Relaxed surfaces of MgCdO2 (Pna21)

Miller indices refer to the conventional cell with roughly a = 5.8 Å, b = 7.0 Å, c = 5.4 Å. A slab's termination, or an adsorbate's site, needn't be the most stable one. Unless it was free, the lattice is the bulk crystal's, which may come from another functional.

A (100) slab (8 Cd, 8 Mg and 16 O atoms), relaxed in r2SCAN:
32
Lattice="5.4253 0 0 0 6.9029 0 0 0 24.4394" pbc="T T F"
O 4.901 5.935 7.275
O 4.663 2.727 7.434
Cd 2.826 6.012 7.521
Mg 2.814 2.599 7.599
Cd 5.379 0.89 8.215
O 1.947 4.186 8.188
Mg 5.417 4.316 8.196
O 2.181 0.977 8.393
O 4.894 4.44 10.141
Mg 2.704 0.861 10.321
Cd 2.686 4.305 10.312
O 4.654 0.732 10.361
O 1.942 6.167 11.133
Cd 5.373 2.592 11.216
Mg 5.406 6.033 11.179
O 2.176 2.45 11.349
O 4.888 5.902 13.091
Cd 2.661 6.043 13.224
Mg 2.693 2.581 13.261
O 4.654 2.716 13.307
Cd 5.398 0.854 14.128
O 1.941 4.183 14.078
Mg 5.416 4.313 14.119
O 2.182 0.989 14.298
O 4.894 4.428 16.046
Mg 2.704 0.865 16.243
Cd 2.666 4.342 16.225
O 4.66 0.735 16.252
Mg 0.101 6.05 16.84
Cd 0.114 2.56 16.918
O 1.95 6.179 17.005
O 2.188 2.484 17.165

A (110) slab (12 Cd, 12 Mg and 24 O atoms), relaxed in r2SCAN with the first 16 atoms held:
48
Lattice="5.4253 0 0 0 9.0911 0 0 0 27.1092" pbc="T T F"
Cd 5.399 1.513 11.716
O 2.199 1.673 11.682
Cd 2.686 8.644 12.041
O 4.912 8.483 12.075
Cd 5.399 4.768 12.822
O 2.199 4.709 12.976
Mg 2.716 2.817 13.207
O 4.676 2.773 13.363
O 1.964 7.804 13.93
Mg 0.003 7.965 13.91
Mg 2.716 6.041 14.34
O 4.676 6.203 14.319
O 1.964 2.143 14.886
Mg 0.003 2.098 15.042
O 4.912 0.206 15.274
Cd 2.686 0.148 15.427
O 2.188 6.846 7.221
Cd 0.103 6.602 7.391
O 4.882 4.61 7.615
Cd 2.786 4.87 7.693
O 2.189 0.841 8.526
Cd 0.104 0.867 8.539
Mg 2.715 8.078 8.649
O 4.678 7.999 8.832
Mg 0.003 4.09 9.41
O 1.953 3.935 9.456
Mg 2.711 2.168 9.823
O 4.662 2.346 9.832
O 1.968 7.386 10.378
Mg 0.004 7.329 10.555
O 4.912 5.438 10.778
Cd 2.681 5.398 10.941
Cd 5.395 5.347 16.192
O 2.2 5.529 16.186
Cd 2.693 3.41 16.521
O 4.918 3.232 16.592
Cd 5.378 8.662 17.365
O 2.176 8.574 17.452
Mg 2.706 6.704 17.72
O 4.664 6.637 17.829
O 1.956 2.579 18.47
Mg 5.411 2.687 18.488
Mg 2.799 0.868 18.62
O 4.656 0.952 18.814
Mg 0.088 5.817 19.338
O 1.948 6.073 19.389
O 4.891 4.084 19.741
Cd 2.801 4.183 19.685

A (010) slab (8 Cd, 8 Mg and 16 O atoms), relaxed in r2SCAN:
32
Lattice="5.4253 0 0 0 5.9158 0 0 0 26.7225" pbc="T T F"
O 2.162 3.525 7.228
O 4.651 5.552 7.441
Cd 0.065 3.626 7.484
Mg 2.791 5.297 7.49
O 1.944 0.363 8.908
Mg 5.41 0.483 9.013
Cd 2.689 2.421 9.014
O 4.904 2.375 9.184
O 4.906 5.333 10.625
Mg 5.422 3.428 10.778
Cd 2.678 5.396 10.795
O 1.958 3.328 10.899
O 4.668 2.592 12.379
Cd 5.389 0.519 12.472
Mg 2.707 2.497 12.505
O 2.191 0.594 12.628
O 2.191 3.552 14.094
Mg 2.707 5.455 14.217
Cd 5.389 3.477 14.25
O 4.668 5.55 14.343
O 1.958 0.37 15.823
Mg 5.422 0.47 15.945
Cd 2.678 2.438 15.927
O 4.906 2.375 16.098
O 4.904 5.333 17.539
Mg 5.41 3.441 17.709
Cd 2.689 5.379 17.708
O 1.944 3.321 17.815
Cd 0.065 0.668 19.238
Mg 2.791 2.339 19.233
O 4.651 2.594 19.281
O 2.162 0.567 19.494

A (120) slab (16 Cd, 16 Mg and 32 O atoms), relaxed in r2SCAN:
64
Lattice="5.4253 0 0 0 13.6981 0 0 0 24.6597" pbc="T T F"
O 1.954 13.647 7.217
O 2.196 3.568 7.363
O 1.934 10.076 7.442
Cd 0.132 3.426 7.633
O 2.202 6.852 7.608
Mg 0.091 10.253 7.613
Mg 0.12 13.643 7.6
Cd 0.134 6.88 7.66
Cd 2.675 1.668 8.244
Cd 2.652 11.909 8.245
O 4.882 11.956 8.21
Mg 2.716 5.151 8.337
Mg 2.7 8.566 8.331
O 4.656 8.708 8.326
O 4.888 1.54 8.435
O 4.664 5.143 8.557
O 1.936 5.055 10.172
O 2.181 8.677 10.278
O 1.936 1.501 10.373
Mg 5.411 1.652 10.364
Mg 5.413 5.066 10.395
Cd 5.398 8.541 10.435
Cd 5.4 11.982 10.405
O 2.18 11.967 10.483
O 4.889 3.354 11.19
O 4.65 0.122 11.3
Cd 2.659 3.334 11.303
Cd 2.659 6.788 11.284
Mg 2.691 10.265 11.317
Mg 2.688 13.671 11.323
O 4.886 6.654 11.42
O 4.648 10.27 11.526
O 1.935 10.169 13.134
O 2.173 0.087 13.239
Mg 5.401 6.768 13.336
Mg 5.404 10.174 13.342
Cd 5.372 3.406 13.357
O 1.937 6.619 13.36
Cd 5.372 13.651 13.376
O 2.177 3.387 13.469
O 4.893 8.472 14.177
Cd 2.685 11.898 14.224
Mg 2.7 1.675 14.264
Mg 2.698 5.089 14.295
O 4.649 5.24 14.287
Cd 2.688 8.457 14.255
O 4.893 11.762 14.381
O 4.649 1.686 14.487
O 1.951 1.598 16.103
O 2.176 5.201 16.224
Mg 0.003 1.59 16.323
O 1.943 11.731 16.334
Mg 5.412 11.873 16.329
Cd 5.388 5.073 16.415
O 2.169 8.483 16.45
Cd 5.365 8.53 16.415
Cd 2.844 3.315 17.027
Mg 2.804 10.186 17.046
Cd 2.847 13.559 17
Mg 2.833 6.796 17.059
O 4.915 13.587 17.052
O 4.647 10.363 17.218
O 4.908 3.173 17.297
O 4.666 6.792 17.443

A (210) slab (16 Cd, 16 Mg and 32 O atoms), relaxed in r2SCAN with the first 25 atoms held:
64
Lattice="5.4253 0 0 0 15.02 0 0 0 24.7467" pbc="T T F"
Mg 2.716 11.623 10.583
O 4.676 11.533 10.718
Cd 5.399 13.599 10.799
O 2.199 13.497 10.928
O 4.912 2.348 11.197
Cd 2.686 2.511 11.213
Cd 5.399 4.479 11.489
O 2.199 4.642 11.504
O 4.912 8.513 11.774
Cd 2.686 8.411 11.903
O 1.964 10.477 11.983
Mg 0.003 10.387 12.119
Mg 2.716 14.36 12.628
O 4.676 14.52 12.656
O 1.964 1.145 12.764
Mg 0.003 1.305 12.793
Mg 2.716 5.278 13.301
O 4.676 5.188 13.437
Cd 5.399 7.254 13.517
O 2.199 7.152 13.647
O 4.912 11.023 13.916
Cd 2.686 11.186 13.932
Cd 5.399 13.154 14.207
O 2.199 13.317 14.223
O 4.912 2.168 14.493
O 4.663 12.207 7.212
O 1.946 13.871 7.347
Mg 2.798 12.2 7.393
Mg 0.079 13.857 7.54
O 4.656 2.859 7.978
Mg 2.792 3.073 8.071
Cd 0.066 4.772 8.247
O 2.167 4.849 8.229
O 4.886 8.72 8.533
Cd 2.794 8.882 8.685
Cd 5.372 10.804 8.68
O 2.191 10.962 8.755
O 4.896 14.873 9.067
Cd 2.672 14.79 9.155
O 1.944 1.826 9.254
Mg 5.411 1.725 9.36
Mg 2.709 5.697 9.888
O 4.664 5.855 9.94
O 1.944 7.486 10.053
Mg 5.421 7.658 10.057
Cd 2.694 2.068 14.632
O 1.959 4.133 14.706
Mg 0.006 4.032 14.85
Mg 2.707 8.009 15.375
O 4.662 8.156 15.386
O 1.949 9.804 15.476
Mg 5.417 9.953 15.534
Cd 0.072 0.852 16.099
Mg 2.691 13.996 16.088
O 4.658 13.897 16.197
O 2.168 0.831 16.293
Cd 2.8 4.953 16.532
O 4.895 4.668 16.617
Cd 0.063 6.706 16.761
O 2.16 6.93 16.908
O 4.871 10.837 17.17
Cd 2.77 10.905 17.162
Mg 0.077 12.604 17.348
O 1.937 12.809 17.426

A (320) slab (24 Cd, 24 Mg and 48 O atoms), relaxed in r2SCAN with the first 48 atoms held:
96
Lattice="5.4253 0 0 0 23.8504 0 0 0 24.6816" pbc="T T F"
O 4.912 9.435 10.503
O 1.964 11.41 10.487
O 4.912 3.245 10.633
Cd 2.686 3.409 10.63
Cd 2.686 9.349 10.643
Mg 0.003 11.337 10.632
O 1.964 17.15 10.614
Mg 0.003 17.313 10.625
Cd 5.399 5.395 10.679
O 2.199 5.559 10.676
Mg 2.716 15.342 10.685
O 4.676 15.504 10.695
Mg 2.716 21.318 10.677
Cd 5.399 23.305 10.666
O 4.676 21.244 10.822
O 2.199 23.219 10.806
O 4.912 18.364 12.215
O 1.964 20.339 12.199
O 1.964 2.228 12.327
Mg 0.003 2.391 12.337
O 4.912 12.173 12.345
Cd 2.686 12.338 12.342
Mg 0.003 20.265 12.344
Mg 2.716 0.42 12.397
O 4.676 0.582 12.407
Mg 2.716 6.396 12.389
Cd 5.399 8.383 12.379
Cd 5.399 14.323 12.392
O 2.199 14.488 12.388
Cd 2.686 18.278 12.355
O 4.676 6.322 12.534
O 2.199 8.297 12.519
O 4.912 3.442 13.927
O 1.964 5.417 13.911
O 1.964 11.156 14.039
Mg 0.003 11.319 14.049
Cd 2.686 3.355 14.067
Mg 0.003 5.343 14.057
Mg 2.716 9.348 14.109
O 4.676 9.511 14.119
Mg 2.716 15.324 14.101
Cd 5.399 17.312 14.091
O 4.912 21.102 14.057
Cd 2.686 21.266 14.054
Cd 5.399 23.252 14.104
O 2.199 23.416 14.101
O 4.676 15.25 14.247
O 2.199 17.226 14.231
O 4.874 9.226 7.236
O 1.948 23.176 7.208
O 2.183 11.506 7.279
O 4.666 21.506 7.27
O 4.653 3.375 7.374
Mg 2.79 3.602 7.444
Cd 0.063 5.305 7.415
O 2.163 5.382 7.398
Cd 2.78 9.476 7.36
Cd 0.1 11.221 7.395
Mg 2.801 21.522 7.444
Mg 0.081 23.183 7.401
O 4.897 0.52 8.8
O 1.943 2.501 8.765
Cd 2.674 0.449 8.895
Mg 5.41 2.413 8.879
Mg 2.703 6.422 8.944
O 1.946 8.218 8.907
Mg 5.419 8.362 8.896
Mg 2.712 12.432 8.923
Cd 5.376 20.276 8.885
O 2.195 20.447 8.939
O 4.66 6.568 8.98
O 4.903 18.185 8.977
O 4.676 12.322 9.072
Cd 0.112 14.298 9.148
Cd 2.81 18.375 9.093
O 2.196 14.279 9.157
Cd 2.805 6.448 15.628
Cd 2.796 12.438 15.588
O 4.897 12.367 15.595
Mg 0.1 14.148 15.564
O 1.964 14.369 15.621
Mg 2.825 18.364 15.626
Cd 0.073 2.336 15.68
O 4.901 6.184 15.74
Cd 0.073 8.225 15.653
O 2.172 8.458 15.763
O 4.685 18.41 15.784
O 1.964 20.065 15.793
Mg 5.419 20.179 15.808
Mg 2.696 0.476 15.867
O 2.169 2.337 15.871
O 4.66 0.383 15.989
O 4.891 21.31 17.302
Cd 2.801 21.417 17.282
Mg 0.089 23.086 17.275
O 1.944 23.317 17.343

A (110) slab (24 Cd, 24 Mg and 48 O atoms), relaxed in r2SCAN:
96
Lattice="5.4253 0 0 0 18.1821 0 0 0 28.2492" pbc="T T F"
O 2.187 15.885 7.192
Cd 0.108 15.624 7.373
O 4.873 13.643 7.633
Cd 2.78 13.916 7.704
O 2.163 9.923 8.523
Cd 0.118 0.774 8.605
O 2.195 0.776 8.552
Cd 0.061 9.844 8.559
Mg 2.712 17.105 8.632
O 4.654 7.932 8.844
O 4.67 17.01 8.821
Mg 2.79 8.179 8.886
Mg 5.417 13.12 9.43
O 1.941 3.931 9.457
O 1.945 12.999 9.471
Mg 0.087 4.037 9.666
Mg 2.697 2.19 9.77
O 4.661 2.328 9.8
Mg 2.702 11.241 9.838
O 4.659 11.377 9.856
O 1.943 7.352 10.395
O 1.951 16.409 10.352
Mg 5.409 7.294 10.513
Mg 5.416 16.349 10.545
O 4.889 5.425 10.826
O 4.9 14.469 10.805
Cd 2.668 5.336 10.883
Cd 2.671 14.441 10.971
Cd 5.399 1.485 11.749
O 2.19 1.663 11.658
O 2.19 10.748 11.703
Cd 5.391 10.584 11.77
Cd 2.676 8.621 12.039
O 4.898 17.542 12.033
Cd 2.658 17.718 11.965
O 4.9 8.453 12.056
Cd 5.404 4.784 12.874
Cd 5.385 13.85 12.868
O 2.192 4.714 12.983
O 2.188 13.79 13.018
Mg 2.702 2.82 13.171
Mg 2.704 11.897 13.221
O 4.663 2.774 13.341
O 4.661 11.854 13.395
O 1.94 7.79 13.915
Mg 5.412 7.966 13.903
O 1.955 16.894 13.891
Mg 5.415 17.045 13.887
Mg 2.699 6.041 14.346
O 4.653 6.216 14.335
Mg 2.703 15.143 14.362
O 4.668 15.294 14.358
O 1.949 2.152 14.854
O 1.95 11.233 14.908
Mg 5.416 2.11 15.028
Mg 5.415 11.186 15.078
O 4.901 0.216 15.231
O 4.904 9.293 15.266
Cd 2.673 0.156 15.381
Cd 2.691 9.222 15.375
Cd 5.389 5.385 16.21
O 2.187 5.554 16.193
O 2.185 14.647 16.216
Cd 5.371 14.471 16.284
O 4.903 3.258 16.546
Cd 2.678 3.423 16.479
Cd 2.687 12.522 16.5
O 4.902 12.344 16.591
Cd 5.384 17.748 17.278
O 2.176 8.582 17.423
Cd 5.38 8.671 17.367
O 2.187 17.719 17.444
Mg 2.696 6.713 17.736
Mg 2.704 15.839 17.704
O 4.656 6.655 17.854
O 4.664 15.78 17.897
O 1.946 2.63 18.393
Mg 5.415 2.765 18.411
O 1.948 11.679 18.449
Mg 5.41 11.816 18.479
Mg 2.8 9.97 18.583
Mg 2.704 0.886 18.819
O 4.658 1.007 18.778
O 4.654 10.075 18.792
Mg 0.078 5.828 19.363
O 1.941 6.074 19.405
O 1.957 15.179 19.428
Cd 2.83 13.233 19.644
Mg 5.425 15.083 19.617
O 4.875 4.084 19.726
Cd 2.774 4.162 19.69
O 4.908 13.23 19.697
Cd 0.067 0.09 20.545
O 2.16 0.363 20.616
Cd 2.82 16.565 20.876
O 4.9 16.303 21.057

A (210) slab (32 Cd, 32 Mg and 64 O atoms), relaxed in r2SCAN:
128
Lattice="5.4253 0 0 0 30.0399 0 0 0 25.4204" pbc="T T F"
O 4.662 27.194 7.12
Mg 2.796 27.185 7.307
O 1.945 28.856 7.261
Mg 0.078 28.844 7.45
O 4.654 2.895 7.84
Mg 2.793 3.125 7.961
O 2.165 4.898 8.147
O 4.65 17.819 8.079
Cd 0.063 4.799 8.162
Mg 2.79 18.023 8.174
Cd 0.054 19.721 8.371
O 2.157 19.79 8.357
O 4.874 8.863 8.536
O 4.879 23.676 8.535
Cd 5.368 25.76 8.551
Cd 2.778 9.084 8.687
Cd 2.785 23.855 8.715
O 2.185 25.937 8.66
O 2.18 11.115 8.906
Cd 0.084 10.826 8.989
Cd 2.671 29.838 9.035
O 4.9 29.897 8.958
O 1.946 1.856 9.125
Mg 5.409 1.743 9.207
O 4.875 14.774 9.253
O 1.945 16.736 9.33
Mg 5.402 16.633 9.419
Cd 2.779 14.759 9.462
Mg 2.707 5.785 9.783
O 4.669 5.914 9.841
O 1.956 7.58 10.006
Mg 5.422 7.712 10.013
Mg 2.703 20.68 9.989
O 4.661 20.835 10.05
O 1.941 22.478 10.105
Mg 5.416 22.643 10.078
Mg 2.704 26.646 10.472
O 4.665 26.539 10.576
Mg 2.714 11.66 10.701
Cd 5.386 28.594 10.69
O 2.191 28.522 10.797
O 4.661 11.551 10.853
O 4.896 2.396 11.027
Cd 5.398 13.614 10.97
Cd 2.67 2.575 11.089
O 2.184 13.502 11.116
O 4.904 17.32 11.272
Cd 2.673 17.498 11.321
Cd 5.389 4.521 11.394
O 2.191 4.711 11.391
Cd 5.383 19.447 11.605
O 2.189 19.625 11.608
O 4.91 8.509 11.774
O 4.89 23.538 11.77
Cd 2.683 8.414 11.917
O 1.952 25.508 11.879
Cd 2.675 23.442 11.955
Mg 5.41 25.426 12.007
O 1.953 10.474 12.074
Mg 5.419 10.366 12.22
Mg 2.697 29.389 12.505
O 4.662 29.549 12.537
O 1.945 1.157 12.57
Mg 5.415 1.318 12.595
Mg 2.703 14.347 12.826
O 4.658 14.508 12.851
O 1.949 16.156 12.884
Mg 5.409 16.315 12.915
Mg 2.706 5.299 13.2
O 4.666 5.191 13.346
Mg 2.697 20.278 13.413
Cd 5.396 7.251 13.503
O 4.665 20.197 13.542
Cd 5.388 22.263 13.465
O 2.198 7.156 13.646
O 2.178 22.167 13.651
O 4.902 26.08 13.812
Cd 2.671 26.258 13.815
O 4.904 10.954 14.03
Cd 2.676 11.144 14.026
Cd 5.386 28.207 14.1
O 2.191 28.385 14.148
O 4.897 2.163 14.305
Cd 5.383 13.09 14.331
O 2.184 13.269 14.394
Cd 2.685 2.051 14.451
O 1.948 4.114 14.568
O 4.904 17.183 14.624
Mg 0.001 4.005 14.719
Cd 2.673 17.111 14.73
O 1.953 19.166 14.845
Mg 5.417 19.059 14.948
Mg 2.704 23.062 15.343
O 4.654 23.227 15.316
Mg 2.709 7.953 15.407
O 4.669 8.086 15.415
O 1.948 24.87 15.37
Mg 5.415 25.025 15.431
O 1.957 9.751 15.579
Mg 5.42 9.88 15.638
Cd 0.066 0.906 15.958
Mg 2.69 29.072 16.002
O 4.657 28.969 16.091
O 2.162 0.891 16.168
Mg 2.697 13.922 16.213
O 4.658 13.809 16.295
Cd 2.797 4.839 16.431
Cd 5.383 15.867 16.385
O 4.892 4.55 16.515
O 2.187 15.808 16.462
Cd 0.065 6.581 16.734
Cd 0.072 21.85 16.706
O 4.898 19.768 16.761
O 2.161 6.802 16.885
Cd 2.655 19.945 16.869
O 2.166 22.029 16.885
Cd 2.767 25.984 17.05
O 4.87 25.915 17.064
Mg 0.077 27.682 17.247
O 4.877 10.767 17.274
Cd 2.776 10.866 17.258
O 1.938 27.886 17.342
Mg 0.08 12.54 17.459
O 1.941 12.77 17.581
Mg 2.791 16.861 17.97
Mg 0.084 18.52 18.113
O 4.658 16.849 18.159
O 1.949 18.511 18.3
